Relaxed surfaces of PaNBr (R-3m)

Miller indices refer to the conventional cell with roughly a = 3.9 Å, c = 32.2 Å. A slab's termination, or an adsorbate's site, needn't be the most stable one. Unless it was free, the lattice is the bulk crystal's, which may come from another functional.

A (0001) slab (4 Br, 4 N and 4 Pa atoms), relaxed in r2SCAN+rVV10:
12
Lattice="3.9008 0 0 -1.9504 3.3782 0 0 0 32.3548" pbc="T T F"
Br 0 0 7.759
Pa 1.95 1.126 9.824
N 0 2.252 10.332
N 1.95 1.126 12.033
Pa 0 2.252 12.542
Br 0 0 14.604
Br 0 2.252 17.751
Pa 0 0 19.813
N 1.95 1.126 20.322
N 0 0 22.022
Pa 1.95 1.126 22.531
Br 0 2.252 24.596

A (0001) slab (6 Br, 6 N and 6 Pa atoms), relaxed in r2SCAN+rVV10 with the first 6 atoms held:
18
Lattice="3.9008 0 0 -1.9504 3.3782 0 0 0 42.3541" pbc="T T F"
Br 0 2.252 17.749
Pa 0 0 19.81
N 1.95 1.126 20.327
N 0 0 22.027
Pa 1.95 1.126 22.544
Br 0 2.252 24.605
Br 0 0 7.759
Pa 1.95 1.126 9.824
N 0 2.252 10.332
N 1.95 1.126 12.033
Pa 0 2.252 12.542
Br 0 0 14.604
Br 1.95 1.126 27.751
Pa 0 2.252 29.812
N 0 0 30.321
N 0 2.252 32.022
Pa 0 0 32.531
Br 1.95 1.126 34.595
